Relaxed surfaces of TiZn8Ge15Be8N32 (P-4)

Miller indices refer to the conventional cell with roughly a = 8.8 Å, c = 8.7 Å. A slab's termination, or an adsorbate's site, needn't be the most stable one. Unless it was free, the lattice is the bulk crystal's, which may come from another functional.

A (110) slab (16 Be, 30 Ge, 64 N, 2 Ti and 16 Zn atoms), relaxed in r2SCAN with the first 64 atoms held:
128
Lattice="8.6896 0 0 0 12.3018 0 0 0 25.5931" pbc="T T F"
N 3.178 3.03 10.422
N 7.519 6.108 10.428
N 3.176 9.185 10.423
N 7.532 12.261 10.418
Be 2.154 1.539 10.501
Ge 6.537 1.55 10.505
Ge 2.175 4.613 10.511
Be 6.518 4.615 10.511
Be 2.172 7.689 10.513
Ge 6.514 7.689 10.512
Ge 2.152 10.758 10.499
Be 6.536 10.754 10.51
N 3.132 0.04 10.577
N 7.536 3.133 10.592
N 3.184 6.194 10.594
N 7.53 9.261 10.597
Zn 0 0 12.049
Ti 4.345 0 12.049
N 1.158 1.631 12.008
Ge 0.001 3.084 12.049
Zn 4.344 3.063 12.05
N 5.505 4.696 12.006
Zn 0 6.151 12.049
Ge 4.345 6.151 12.049
N 1.17 7.772 12.006
Ge 0.001 9.218 12.049
Zn 4.344 9.238 12.048
N 5.557 10.83 12.008
N 5.557 1.472 12.089
N 1.17 4.53 12.092
N 5.505 7.606 12.092
N 1.158 10.671 12.09
N 7.53 3.041 13.501
N 3.184 6.108 13.504
N 7.536 9.168 13.506
N 3.132 12.261 13.521
Ge 2.152 1.544 13.599
Be 6.536 1.548 13.587
Be 2.172 4.613 13.585
Ge 6.514 4.613 13.586
Ge 2.175 7.688 13.587
Be 6.518 7.687 13.587
Be 2.154 10.763 13.597
Ge 6.537 10.752 13.593
N 7.532 0.041 13.68
N 3.176 3.117 13.675
N 7.519 6.194 13.67
N 3.178 9.272 13.676
Ge -0.001 0 15.133
Zn 4.346 -0.001 15.112
N 5.512 1.627 15.079
Ge 4.344 3.075 15.124
Zn 8.683 3.075 15.124
N 1.153 4.694 15.066
Ge -0.001 6.151 15.116
Zn 4.346 6.152 15.136
N 5.513 7.777 15.083
Zn 0.007 9.226 15.124
Ge 4.346 9.226 15.124
N 1.159 10.85 15.09
N 1.153 1.457 15.182
N 5.512 4.524 15.17
N 1.159 7.603 15.159
N 5.513 10.676 15.166
N 7.408 2.981 7.258
N 3.072 6.055 7.262
N 7.403 9.129 7.257
N 3.073 12.205 7.273
N 7.48 0.046 7.506
N 3.145 3.121 7.515
N 7.486 6.198 7.516
N 3.142 9.272 7.514
Ge 2.381 1.472 7.649
Ge 6.721 4.55 7.646
Ge 2.38 7.621 7.648
Ge 6.719 10.699 7.643
Be 6.694 1.565 7.684
Be 2.355 4.641 7.689
Be 6.692 7.715 7.688
Be 2.35 10.788 7.687
Zn 8.67 3.088 8.847
Zn 8.662 9.221 8.848
Zn 4.328 0.004 8.866
Ge 8.686 0.002 8.926
N 5.497 1.616 8.935
Ge 4.346 3.078 8.939
N 1.151 4.693 8.932
Zn 4.326 6.155 8.858
Ge 8.687 6.153 8.94
N 5.491 7.766 8.934
Ge 4.343 9.23 8.938
N 1.133 10.832 8.916
N 1.107 1.481 9.008
N 5.464 4.551 9.023
N 1.119 7.625 9.022
N 5.466 10.701 9.026
N 3.166 3.031 16.578
Ge 2.206 4.64 16.629
N 7.523 6.099 16.595
N 3.174 9.185 16.587
N 7.516 12.262 16.603
Be 2.183 1.545 16.731
Ge 6.535 1.551 16.672
Be 6.494 4.653 16.722
Be 2.198 7.665 16.697
Ge 6.502 7.654 16.684
Ge 2.186 10.763 16.67
Be 6.534 10.76 16.742
N 3.16 0.055 16.807
N 7.502 3.146 16.834
N 3.157 6.207 16.772
N 7.504 9.252 16.826
Ge 0.264 3.027 17.971
Ge 0.254 9.147 17.974
Ge 4.584 12.261 17.972
Zn 0.162 0.015 18.099
Zn 4.497 3.139 18.06
N 5.409 4.801 18.05
Zn 0.171 6.164 18.066
N 5.419 7.562 18.149
Zn 4.506 9.243 18.08
N 5.465 1.497 18.184
N 1.204 1.581 18.173
N 1.177 4.546 18.185
N 1.232 7.717 18.185
N 1.137 10.68 18.187
N 5.535 10.818 18.173
Ti 4.301 6.134 18.365

A (110) slab (16 Be, 30 Ge, 64 N, 2 Ti and 16 Zn atoms), relaxed in r2SCAN with the first 64 atoms held:
128
Lattice="8.6896 0 0 0 12.3018 0 0 0 25.6153" pbc="T T F"
N 1.158 1.631 10.443
N 5.505 4.696 10.44
N 1.17 7.772 10.44
N 5.557 10.83 10.443
Zn 0 0 10.483
Ti 4.345 0 10.483
N 5.557 1.472 10.524
Ge 0.001 3.084 10.483
Zn 4.344 3.063 10.484
N 1.17 4.53 10.527
Zn 0 6.151 10.483
Ge 4.345 6.151 10.483
N 5.505 7.606 10.527
Ge 0.001 9.218 10.484
Zn 4.344 9.238 10.483
N 1.158 10.671 10.524
N 7.53 3.041 11.935
N 3.184 6.108 11.938
N 7.536 9.168 11.941
Ge 2.152 1.544 12.033
Be 6.536 1.548 12.022
Be 2.172 4.613 12.019
Ge 6.514 4.613 12.021
Ge 2.175 7.688 12.021
Be 6.518 7.687 12.021
Be 2.154 10.763 12.031
Ge 6.537 10.752 12.027
N 3.132 12.261 11.955
N 7.532 0.041 12.114
N 3.176 3.117 12.11
N 7.519 6.194 12.105
N 3.178 9.272 12.11
Zn 4.346 -0.001 13.547
N 5.512 1.627 13.513
N 1.153 4.694 13.501
N 5.513 7.777 13.517
N 1.159 10.85 13.524
Ge -0.001 0 13.568
N 1.153 1.457 13.617
Ge 4.344 3.075 13.559
Zn 8.683 3.075 13.559
N 5.512 4.524 13.605
Ge -0.001 6.151 13.55
Zn 4.346 6.152 13.571
N 1.159 7.603 13.594
Zn 0.007 9.226 13.559
Ge 4.346 9.226 13.559
N 5.513 10.676 13.601
N 3.176 3.034 15.008
N 7.532 6.11 15.003
N 3.178 9.18 15.008
N 7.519 12.259 15.013
Be 2.172 1.538 15.098
Ge 6.514 1.538 15.097
Ge 2.152 4.607 15.085
Be 6.536 4.603 15.096
Be 2.154 7.689 15.087
Ge 6.537 7.701 15.091
Ge 2.175 10.764 15.097
Be 6.518 10.766 15.096
N 3.184 0.043 15.18
N 7.53 3.11 15.182
N 3.132 6.191 15.162
N 7.536 9.284 15.177
N 1.182 1.505 7.416
N 5.485 1.619 7.421
N 5.541 4.578 7.439
N 1.141 4.697 7.416
N 1.201 7.648 7.437
N 5.477 7.77 7.42
N 5.545 10.728 7.444
N 1.112 10.833 7.397
Zn 0.152 3.073 7.49
Zn 4.495 6.14 7.505
Zn 0.143 9.201 7.492
Zn 4.499 12.291 7.52
Ge 0.238 0.063 7.612
Ge 4.588 3.14 7.629
Ge 0.243 6.216 7.631
Ge 4.586 9.293 7.63
Be 2.167 1.539 8.848
N 3.156 3.023 8.788
N 7.503 6.103 8.793
N 3.154 9.181 8.789
N 7.511 12.256 8.788
Ge 6.55 1.553 8.928
Ge 2.185 4.616 8.935
Be 6.532 4.615 8.866
Be 2.185 7.687 8.871
Ge 6.526 7.691 8.936
Ge 2.16 10.761 8.918
Be 6.55 10.755 8.865
N 3.129 0.043 8.983
N 7.532 3.138 9.004
N 3.175 6.197 9.016
N 7.527 9.262 9.009
N 1.123 1.594 16.585
N 5.511 4.664 16.587
N 1.105 7.762 16.573
N 5.458 10.815 16.594
N 5.49 1.467 16.678
Zn 4.327 3.09 16.749
Ge 8.689 3.06 16.667
N 1.133 4.528 16.664
Zn 8.672 6.15 16.735
Ti 4.325 6.153 16.702
N 5.547 7.625 16.674
Ge 0 9.238 16.665
N 1.152 10.696 16.673
Ge 4.346 12.298 16.67
Zn 4.321 9.2 16.759
Zn 8.669 12.299 16.751
Be 6.699 1.512 17.923
Be 2.308 4.579 17.927
Be 6.736 7.674 17.923
Be 2.351 10.744 17.917
Ge 2.381 1.603 17.959
Ge 6.758 4.67 17.965
Ge 2.331 7.766 17.977
Ge 6.725 10.829 17.965
N 7.511 3.017 18.111
N 3.044 6.111 18.125
N 7.513 9.193 18.11
N 3.146 12.258 18.095
N 7.411 0.097 18.343
N 3.058 3.177 18.338
N 3.056 9.326 18.342
N 7.435 6.246 18.35

A (101) slab (16 Be, 30 Ge, 64 N, 2 Ti and 16 Zn atoms), relaxed in r2SCAN with the first 64 atoms held:
128
Lattice="8.6987 0 0 0 12.2954 0 0 0 25.6783" pbc="T T F"
N 3.234 9.211 10.419
N 7.575 9.216 10.43
Be 2.182 1.505 10.533
Be 6.516 1.514 10.524
N 7.629 2.917 10.506
Zn 2.166 4.59 10.547
Zn 6.532 4.591 10.549
Ge 2.175 7.668 10.54
Ge 6.524 7.668 10.539
Ge 2.181 10.739 10.546
Ge 6.518 10.74 10.546
N 3.177 0.012 10.619
N 7.516 0.01 10.619
N 3.292 2.935 10.552
N 3.351 6.206 10.574
N 7.707 6.212 10.577
N 1.069 1.485 11.936
N 5.406 1.531 11.954
Ti 0 3.058 12.079
Ge 4.349 3.059 12.08
Be 4.351 6.133 12.078
Be 0.007 6.15 12.087
N 5.465 7.546 12.082
N 1.123 7.557 12.087
Zn 0 9.201 12.074
Zn 4.349 9.206 12.079
N 1.185 10.801 12.115
N 5.526 10.822 12.118
Ge 0.004 12.256 12.074
Ge 4.349 12.281 12.081
N 5.345 4.63 12.16
N 1.012 4.671 12.181
N 7.574 6.146 13.498
N 3.246 6.152 13.499
Zn 2.167 1.526 13.61
Zn 6.533 1.524 13.609
Ge 2.187 4.61 13.627
Ge 6.511 4.604 13.633
Ge 2.181 7.672 13.612
Ge 6.518 7.671 13.611
Be 2.176 10.739 13.616
Be 6.523 10.741 13.614
N 3.29 12.162 13.626
N 7.644 12.154 13.622
N 3.354 3.138 13.651
N 7.686 3.158 13.692
N 3.173 9.243 13.695
N 7.513 9.24 13.674
N 1.054 10.746 15.029
N 5.409 10.75 15.037
Ge 8.694 9.197 15.129
N 0.992 1.553 15.231
N 5.347 1.55 15.225
Be 4.348 3.054 15.154
Be 8.692 3.063 15.171
N 1.124 4.474 15.169
N 5.453 4.475 15.174
Zn 0 6.128 15.153
Zn 4.349 6.134 15.158
N 1.182 7.742 15.177
N 5.522 7.743 15.179
Ge 4.35 9.204 15.154
Ge 0 12.275 15.152
Ge 4.349 12.276 15.153
N 3.077 0.01 7.261
N 7.423 0.012 7.266
N 3.452 9.302 7.442
N 7.804 9.303 7.446
N 3.192 3.121 7.544
N 7.533 3.121 7.508
N 3.19 5.961 7.541
N 7.536 5.963 7.54
Zn 2.409 7.681 7.541
Zn 6.758 7.683 7.541
Ge 2.343 1.57 7.684
Ge 6.682 1.572 7.678
Ge 2.395 10.662 7.655
Ge 6.747 10.664 7.657
Be 2.37 4.618 7.777
Be 6.715 4.618 7.77
N 1.053 4.604 8.876
N 5.41 4.605 8.886
Ge 4.325 6.16 8.914
Ge 8.672 6.162 8.912
N 1.115 1.596 9.019
N 5.457 1.591 9.02
Ge 4.356 3.11 8.999
Ge 8.697 3.107 8.967
Be 0.022 9.174 8.958
Be 4.372 9.171 8.954
N 1.095 10.643 8.998
N 5.442 10.638 8.994
Zn 4.34 12.265 8.963
Zn 8.69 12.272 8.969
N 0.999 7.727 9.053
N 5.349 7.725 9.052
N 3.223 3.04 16.629
N 7.573 3.051 16.639
Be 6.578 7.682 16.625
N 7.616 9.036 16.644
N 7.68 0.041 16.702
Ge 2.171 4.539 16.728
Ge 6.514 4.539 16.723
Be 2.17 7.709 16.715
N 3.273 9.051 16.708
N 3.348 12.293 16.73
Ge 2.162 1.465 16.776
Ge 6.5 1.492 16.768
N 3.116 6.186 16.812
N 7.457 6.168 16.783
Zn 2.115 10.707 16.808
Zn 6.54 10.732 16.751
Ge 0.202 6.205 17.924
Be 0.204 12.269 17.939
Ge 4.55 6.193 17.95
Ge 4.546 9.25 18.026
Be 4.604 12.248 17.989
N 1.038 7.763 18.109
N 1.128 1.268 18.24
N 5.488 1.288 18.242
Zn 0.187 2.9 18.153
Zn 4.53 2.905 18.15
N 1.052 4.662 18.212
N 5.409 4.662 18.223
N 5.49 7.706 18.183
N 0.698 10.701 18.202
Ti 8.503 9.225 18.348
N 5.284 10.777 18.378

A (111) slab (24 Be, 45 Ge, 96 N, 3 Ti and 24 Zn atoms), relaxed in r2SCAN with the first 64 atoms held:
192
Lattice="12.2954 0 0 6.1413 10.6518 0 0 0 28.0058" pbc="T T F"
Zn 1.551 0.895 12.402
Be 4.627 0.897 12.373
Ge 7.696 0.885 12.392
Ge 10.768 0.894 12.39
Be 9.22 3.539 12.403
Ge 3.085 3.565 12.37
Zn 6.154 3.556 12.392
Ge 12.303 3.556 12.391
Ge 4.611 6.226 12.392
Ge 7.672 6.222 12.408
Zn 10.756 6.215 12.382
Be 13.839 6.219 12.393
Be 6.15 8.883 12.392
Ge 9.224 8.881 12.392
Ge 12.297 8.88 12.393
Zn 15.372 8.881 12.392
N 9.221 1.816 12.907
N 13.832 4.488 12.899
N 6.13 7.161 12.915
N 10.751 9.816 12.9
N 6.131 1.659 13.027
N 3.224 1.816 13
N 10.729 4.32 13.028
N 15.335 6.987 13.033
N 12.416 7.123 13.044
N 7.653 9.647 13.033
N 17.032 9.79 13.039
N 12.225 1.838 13.103
N 4.54 4.507 13.094
N 7.809 4.464 13.054
N 9.145 7.161 13.101
N 13.756 9.82 13.103
Ti 3.083 1.781 14.902
Ge 6.18 1.788 14.9
Zn 9.236 1.784 14.898
Be 12.286 1.782 14.912
Ge 7.698 4.447 14.909
Ge 10.769 4.446 14.901
Zn 13.847 4.434 14.901
Be 4.637 4.456 14.899
Zn 6.149 7.104 14.906
Be 9.228 7.105 14.902
Ge 12.302 7.107 14.902
Ge 15.373 7.106 14.904
Ge 7.678 9.75 14.909
Zn 10.758 9.781 14.902
Be 13.837 9.77 14.9
Ge 16.907 9.768 14.895
N 12.29 0.044 15.412
N 4.656 2.737 15.403
N 9.226 5.38 15.413
N 13.828 8.039 15.419
N 6.129 5.218 15.543
N 10.732 7.881 15.537
N 15.338 10.544 15.521
N 2.983 0.024 15.635
N 6.282 0.03 15.554
N 1.47 2.549 15.569
N 7.635 2.729 15.616
N 10.88 2.694 15.557
N 3.206 5.351 15.555
N 12.231 5.386 15.608
N 7.808 7.996 15.557
N 16.835 8.05 15.6
Ge 12.404 1.666 6.955
Ge 4.797 4.388 6.976
Ge 6.082 7.076 7.02
Ge 9.269 7.186 7.026
Ge 13.831 9.733 6.965
Ge 10.684 9.725 7.07
Zn 3.119 1.718 7.565
Zn 7.646 4.499 7.616
Zn 12.227 7.149 7.62
Zn 16.912 9.701 7.566
Be 6.148 1.656 7.745
Ge 9.234 1.763 7.707
N 10.76 2.702 7.736
Be 10.749 4.384 7.713
Ge 13.856 4.427 7.678
N 15.348 5.389 7.72
Be 15.36 7.085 7.725
Be 7.695 9.671 7.75
N 6.137 0.02 7.768
N 7.64 8.025 7.79
N 9.387 5.271 7.937
N 9.163 0.029 8.048
N 7.621 2.538 8.023
N 4.781 2.616 7.993
N 13.777 2.683 8.026
N 12.234 5.19 8.013
N 4.528 7.833 8.028
N 13.955 7.965 7.992
N 9.143 10.501 8.029
N 6.284 10.629 7.986
N 6.032 5.399 8.086
N 10.648 8.079 8.117
Zn 3.124 5.324 9.836
Be 6.111 5.366 9.832
Ti 9.221 5.387 9.845
Zn 7.685 7.948 9.777
Be 10.751 8.052 9.846
Zn 12.288 10.61 9.764
Ge 0.018 0.015 9.865
Be 1.553 2.638 9.918
Ge 4.618 2.658 9.855
Zn 10.781 2.673 9.874
Ge 4.64 7.996 9.886
Ge 13.84 8.035 9.862
Ge 9.248 10.635 9.896
Be 15.362 10.639 9.923
Ge 7.666 2.675 9.979
Ge 12.322 5.371 9.967
N 1.538 0.948 10.39
N 6.122 3.606 10.391
N 10.802 6.299 10.387
N 15.371 8.945 10.389
N 10.733 0.788 10.496
N 7.799 0.896 10.52
N 3.042 3.445 10.472
N 12.427 3.581 10.511
N 7.602 6.101 10.534
N 4.714 6.244 10.528
N 12.274 8.775 10.514
N 9.326 8.89 10.536
N 4.563 0.938 10.576
N 9.144 3.599 10.593
N 13.807 6.287 10.576
N 6.092 8.944 10.583
Be 3.098 0.007 17.431
Ge 6.143 0.09 17.384
Ge 13.78 2.608 17.438
Be 7.714 2.683 17.41
Ge 10.742 2.756 17.385
Ge 6.105 5.271 17.423
Be 12.321 5.354 17.415
Ge 15.355 5.416 17.387
Ge 10.727 7.933 17.42
Be 4.628 8.027 17.428
Ge 7.669 8.071 17.386
Ge 15.33 10.592 17.405
Zn 4.62 2.726 17.549
Zn 12.309 0.07 17.554
Zn 9.23 5.396 17.551
Zn 13.861 8.057 17.581
N 7.696 0.917 17.907
N 12.287 3.587 17.929
N 4.613 6.239 17.911
N 9.224 8.89 17.921
N 4.576 0.812 17.966
N 9.18 3.483 17.969
N 13.79 6.137 17.973
N 6.116 8.812 17.978
N 1.745 0.903 18.093
N 6.35 3.56 18.073
N 10.958 6.226 18.075
N 15.577 8.912 18.079
N 10.516 1.065 18.218
N 2.821 3.719 18.22
N 7.429 6.388 18.233
N 12.049 9.052 18.235
N 10.007 1.343 19.662
N 2.302 3.99 19.66
N 6.908 6.688 19.677
N 11.501 9.339 19.674
Ge 4.911 0.66 19.85
Ge 9.503 3.325 19.848
Ge 14.089 5.97 19.864
Ge 6.468 8.681 19.861
Zn 8.006 0.546 19.978
Ge 6.441 3.348 20.03
Zn 12.607 3.268 19.996
Zn 4.891 5.92 19.992
Ge 11.032 6.016 20.036
Zn 9.555 8.566 19.994
Ge 1.851 0.709 20.053
Ti 15.64 8.691 20.134
N 6.406 1.549 20.391
N 10.987 4.222 20.405
N 15.552 6.844 20.435
N 7.971 9.564 20.393
Be 11.301 0.535 20.48
N 3.438 1.487 20.548
Be 3.569 3.159 20.47
N 8.019 4.139 20.542
Be 8.159 5.815 20.471
N 12.606 6.804 20.543
Be 12.754 8.49 20.493
N 12.609 1.454 20.594
N 4.891 4.08 20.563
N 9.48 6.735 20.576
N 17.326 9.53 20.587
N 14.076 9.403 20.679
